Relaxed structures: P21/m ZrSe3(001) on Cmcm Ta3N5(001)

4 cells of ZrSe3(001) on 4 of Ta3N5(001), with [100] along [1-10]; the film is strained by +1.1% and −3.7% in the plane and +1.6% along its normal. The learned potential PET-MAD placed the film on the substrate, for up to three pairs of terminations. DFT then relaxed up to 6 Å on each side of the interface, with the rest of the substrate held and the rest of the film rigid, and the same atoms of each slab alone.

The interface (100 N, 72 Se, 60 Ta and 24 Zr atoms), relaxed in r2SCAN+rVV10:
256
Lattice="-1.937 5.1202 0 -13.5591 -5.1202 0 0 0 67.2" pbc="T T F"
N -11.625 -3.101 7.375
N -9.688 2.02 7.375
N -5.814 2.02 7.375
N -1.94 2.02 7.375
Ta -13.562 -3.659 7.641
Ta -11.625 1.461 7.641
Ta -7.751 1.461 7.641
Ta -3.877 1.461 7.641
N -11.624 -0.303 8.098
N -7.75 -0.303 8.098
N -3.876 -0.303 8.098
N -1.939 4.817 8.098
Ta -11.623 -1.88 9.201
Ta -7.749 -1.88 9.201
Ta -5.812 3.241 9.201
Ta -1.938 3.241 9.201
N -13.56 -2.613 9.31
N -9.686 -2.613 9.31
N -7.749 2.507 9.31
N -3.875 2.507 9.31
N -11.621 -0.463 10.708
N -7.747 -0.463 10.708
N -3.873 -0.463 10.708
N -1.935 4.658 10.708
N -11.623 -3.133 11.112
N -9.686 1.987 11.112
N -5.812 1.987 11.112
N -1.938 1.987 11.112
Ta -13.557 -3.74 11.31
Ta -11.62 1.381 11.31
Ta -7.745 1.38 11.31
Ta -3.872 1.381 11.31
Ta -11.622 -1.369 12.522
Ta -7.748 -1.369 12.522
Ta -3.874 -1.369 12.522
Ta -1.937 3.752 12.522
N -13.559 -1.963 12.662
N -9.685 -1.963 12.662
N -5.811 -1.963 12.662
N -3.874 3.158 12.662
N -13.559 -4.639 13.13
N -11.622 0.482 13.13
N -7.748 0.482 13.13
N -3.874 0.482 13.13
Ta -13.559 -3.104 14.474
Ta -9.685 -3.104 14.474
N -11.622 -2.426 14.474
N -7.748 -2.426 14.474
Ta -7.748 2.016 14.474
Ta -3.874 2.016 14.474
N -5.811 2.694 14.474
N -1.937 2.694 14.474
N -13.559 -4.639 15.818
N -11.622 0.482 15.818
N -7.748 0.482 15.818
N -3.874 0.482 15.818
N -13.559 -1.963 16.285
N -9.685 -1.963 16.285
N -5.811 -1.963 16.285
N -3.874 3.158 16.285
Ta -11.622 -1.369 16.425
Ta -7.748 -1.369 16.425
Ta -3.874 -1.369 16.425
Ta -1.937 3.752 16.425
Ta -13.559 -3.752 17.658
Ta -11.622 1.368 17.658
Ta -7.748 1.368 17.658
Ta -3.874 1.368 17.658
N -11.622 -3.158 17.798
N -9.685 1.963 17.798
N -5.811 1.963 17.798
N -1.937 1.963 17.798
N -11.622 -0.482 18.266
N -7.748 -0.482 18.266
N -3.874 -0.482 18.266
N -1.937 4.639 18.266
N -13.559 -2.694 19.61
N -9.685 -2.694 19.61
Ta -11.622 -2.016 19.61
Ta -7.748 -2.016 19.61
N -7.748 2.426 19.61
N -3.874 2.426 19.61
Ta -5.811 3.104 19.61
Ta -1.937 3.104 19.61
N -11.622 -0.482 20.954
N -7.748 -0.482 20.954
N -3.874 -0.482 20.954
N -1.937 4.639 20.954
N -11.622 -3.158 21.421
N -9.685 1.963 21.421
N -5.811 1.963 21.421
N -1.937 1.963 21.421
Ta -13.559 -3.752 21.561
Ta -11.622 1.368 21.561
Ta -7.748 1.368 21.561
Ta -3.874 1.368 21.561
Ta -11.622 -1.369 22.794
Ta -7.748 -1.369 22.794
Ta -3.874 -1.369 22.794
Ta -1.937 3.752 22.794
N -13.559 -1.963 22.934
N -9.685 -1.963 22.934
N -5.811 -1.963 22.934
N -3.874 3.158 22.934
N -13.559 -4.639 23.402
N -11.622 0.482 23.402
N -7.748 0.482 23.402
N -3.874 0.482 23.402
Ta -13.559 -3.104 24.746
Ta -9.685 -3.104 24.746
N -11.622 -2.426 24.746
N -7.748 -2.426 24.746
Ta -7.748 2.016 24.746
Ta -3.874 2.016 24.746
N -5.811 2.694 24.746
N -1.937 2.694 24.746
N -13.559 -4.639 26.09
N -11.622 0.482 26.09
N -7.748 0.482 26.09
N -3.874 0.482 26.09
N -13.559 -1.963 26.557
N -9.685 -1.963 26.557
N -5.811 -1.963 26.557
N -3.874 3.158 26.557
Ta -11.622 -1.369 26.697
Ta -7.748 -1.369 26.697
Ta -3.874 -1.369 26.697
Ta -1.937 3.752 26.697
Ta -13.556 -3.734 27.908
Ta -11.622 1.379 27.914
Ta -7.753 1.384 27.907
Ta -3.875 1.382 27.905
N -11.623 -3.146 28.101
N -9.686 1.976 28.1
N -5.81 1.977 28.096
N -1.938 1.979 28.099
N -11.626 -0.473 28.513
N -7.739 -0.467 28.51
N -3.87 -0.471 28.514
N -1.933 4.652 28.513
N -9.684 -2.657 29.904
N -13.566 -2.648 29.897
N -3.877 2.45 29.897
N -7.747 2.48 29.891
Ta -11.612 -1.929 29.986
Ta -7.769 -1.912 29.985
Ta -5.806 3.193 29.967
Ta -1.952 3.193 29.972
N -3.861 -0.362 31.141
N -1.994 4.764 31.134
N -11.598 -0.366 31.157
N -7.791 -0.346 31.159
Ta -13.568 -3.704 31.594
Ta -11.617 1.393 31.64
Ta -7.758 1.432 31.589
Ta -3.874 1.4 31.615
N -11.625 -3.171 31.707
N -9.685 2.014 31.723
N -5.806 1.975 31.741
N -1.944 2.015 31.743
Se -6.734 -0.907 34.319
Se -3.419 0.484 34.343
Se -13.586 -3.255 34.399
Se -10.188 -1.974 34.401
Se -14.651 -0.444 34.36
Se -11.237 0.676 34.389
Se -7.853 1.993 34.403
Se -4.464 3.407 34.371
Zr -11.424 -3.81 35.99
Zr -8.08 -2.581 35.993
Zr -4.649 -1.306 36.028
Zr -1.265 0.043 36.016
Se -12.418 -1.264 36.969
Se -9.013 -0.005 36.967
Se -5.622 1.27 36.957
Se -2.249 2.585 36.956
Se -13.131 -4.461 38.026
Se -9.748 -3.2 38.035
Se -6.361 -1.932 38.023
Se -2.964 -0.625 38.031
Zr -14.105 -1.911 38.975
Zr -10.716 -0.631 38.975
Zr -7.326 0.649 38.975
Zr -3.936 1.929 38.975
Se -12.012 -2.407 40.622
Se -8.623 -1.127 40.622
Se -5.233 0.154 40.622
Se -1.843 1.434 40.622
Se -12.795 -0.182 40.675
Se -9.405 1.098 40.675
Se -6.015 2.379 40.675
Se -2.626 3.659 40.675
Se -13.193 -4.399 43.927
Se -9.804 -3.119 43.927
Se -6.414 -1.839 43.927
Se -3.024 -0.559 43.927
Se -13.975 -2.174 43.983
Se -10.585 -0.894 43.983
Se -7.195 0.386 43.983
Se -3.805 1.666 43.983
Zr -11.878 -2.669 45.631
Zr -8.488 -1.389 45.631
Zr -5.098 -0.109 45.631
Zr -1.709 1.171 45.631
Se -12.851 -0.106 46.574
Se -9.461 1.174 46.574
Se -6.071 2.454 46.574
Se -2.682 3.734 46.574
Se -13.574 -3.309 47.648
Se -10.185 -2.029 47.648
Se -6.795 -0.749 47.648
Se -3.405 0.531 47.648
Zr -14.547 -0.745 48.592
Zr -11.157 0.535 48.592
Zr -7.767 1.815 48.592
Zr -4.377 3.095 48.592
Se -12.454 -1.24 50.239
Se -9.064 0.04 50.239
Se -5.674 1.32 50.239
Se -2.284 2.6 50.239
Se -11.299 -4.136 50.292
Se -7.909 -2.856 50.292
Se -4.519 -1.576 50.292
Se -1.13 -0.296 50.292
Se -13.634 -3.233 53.544
Se -10.245 -1.953 53.544
Se -6.855 -0.673 53.544
Se -3.465 0.607 53.544
Se -14.416 -1.008 53.6
Se -11.026 0.272 53.6
Se -7.636 1.552 53.6
Se -4.247 2.833 53.6
Zr -12.319 -1.503 55.248
Zr -8.929 -0.223 55.248
Zr -5.54 1.057 55.248
Zr -2.15 2.337 55.248
Se -11.352 -4.06 56.194
Se -7.963 -2.78 56.194
Se -4.573 -1.5 56.194
Se -1.183 -0.22 56.194
Se -14.015 -2.143 57.256
Se -10.625 -0.863 57.256
Se -7.235 0.418 57.256
Se -3.845 1.698 57.256
Zr -13.046 -4.699 58.208
Zr -9.656 -3.419 58.208
Zr -6.267 -2.139 58.208
Zr -2.877 -0.859 58.208
Se -11.762 -2.965 59.886
Se -8.372 -1.685 59.886
Se -4.982 -0.405 59.886
Se -12.88 -0.044 59.874
Se -1.592 0.875 59.886
Se -9.491 1.236 59.874
Se -6.101 2.516 59.874
Se -2.711 3.796 59.874

The strained slab of P21/m ZrSe3(001) alone (72 Se and 24 Zr atoms), relaxed in r2SCAN+rVV10:
96
Lattice="-1.937 5.1202 0 -13.5591 -5.1202 0 0 0 40.32" pbc="T T F"
Se -13.562 -3.368 7.403
Se -10.172 -2.088 7.404
Se -6.783 -0.806 7.406
Se -14.664 -0.45 7.399
Se -3.392 0.47 7.402
Se -11.275 0.83 7.398
Se -7.885 2.112 7.397
Se -4.494 3.389 7.401
Zr -11.449 -3.831 9.069
Zr -8.059 -2.551 9.069
Zr -4.669 -1.271 9.069
Zr -1.28 0.009 9.069
Se -12.418 -1.27 10.009
Se -9.028 0.011 10.009
Se -5.639 1.291 10.009
Se -2.249 2.571 10.009
Se -13.143 -4.472 11.088
Se -9.753 -3.192 11.088
Se -6.364 -1.912 11.088
Se -2.974 -0.631 11.088
Zr -14.113 -1.909 12.026
Zr -10.723 -0.629 12.026
Zr -7.334 0.651 12.026
Zr -3.944 1.931 12.026
Se -12.02 -2.404 13.672
Se -8.63 -1.124 13.672
Se -12.803 -0.179 13.726
Se -5.241 0.156 13.672
Se -9.413 1.101 13.726
Se -1.851 1.436 13.672
Se -6.023 2.381 13.726
Se -2.633 3.661 13.726
Se -13.201 -4.397 16.978
Se -9.811 -3.117 16.978
Se -13.982 -2.171 17.034
Se -6.422 -1.837 16.978
Se -10.593 -0.891 17.034
Se -3.032 -0.557 16.978
Se -7.203 0.389 17.034
Se -3.813 1.669 17.034
Zr -11.886 -2.667 18.681
Zr -8.496 -1.387 18.681
Zr -5.106 -0.107 18.681
Zr -1.716 1.173 18.681
Se -12.859 -0.103 19.625
Se -9.469 1.177 19.625
Se -6.079 2.457 19.625
Se -2.689 3.737 19.625
Se -13.582 -3.306 20.698
Se -10.192 -2.026 20.698
Se -6.803 -0.746 20.698
Se -3.413 0.534 20.698
Zr -14.554 -0.743 21.643
Zr -11.165 0.538 21.643
Zr -7.775 1.818 21.643
Zr -4.385 3.098 21.643
Se -11.307 -4.133 23.343
Se -7.917 -2.853 23.343
Se -4.527 -1.573 23.343
Se -12.461 -1.238 23.289
Se -1.137 -0.293 23.343
Se -9.072 0.042 23.289
Se -5.682 1.322 23.289
Se -2.292 2.602 23.289
Se -13.642 -3.231 26.595
Se -10.253 -1.951 26.595
Se -6.863 -0.671 26.595
Se -3.473 0.609 26.595
Se -14.424 -1.005 26.651
Se -11.034 0.275 26.651
Se -7.644 1.555 26.651
Se -4.254 2.835 26.651
Zr -12.327 -1.501 28.298
Zr -8.937 -0.221 28.298
Zr -5.547 1.059 28.298
Zr -2.158 2.339 28.298
Se -11.36 -4.057 29.244
Se -7.97 -2.777 29.244
Se -4.58 -1.497 29.244
Se -1.191 -0.217 29.244
Se -14.023 -2.14 30.307
Se -10.633 -0.86 30.307
Se -7.243 0.42 30.307
Se -3.853 1.7 30.307
Zr -13.054 -4.697 31.258
Zr -9.664 -3.416 31.258
Zr -6.274 -2.136 31.258
Zr -2.885 -0.856 31.258
Se -11.77 -2.963 32.937
Se -8.38 -1.683 32.937
Se -4.99 -0.403 32.937
Se -12.888 -0.041 32.925
Se -1.6 0.878 32.937
Se -9.498 1.239 32.925
Se -6.109 2.519 32.925
Se -2.719 3.799 32.925
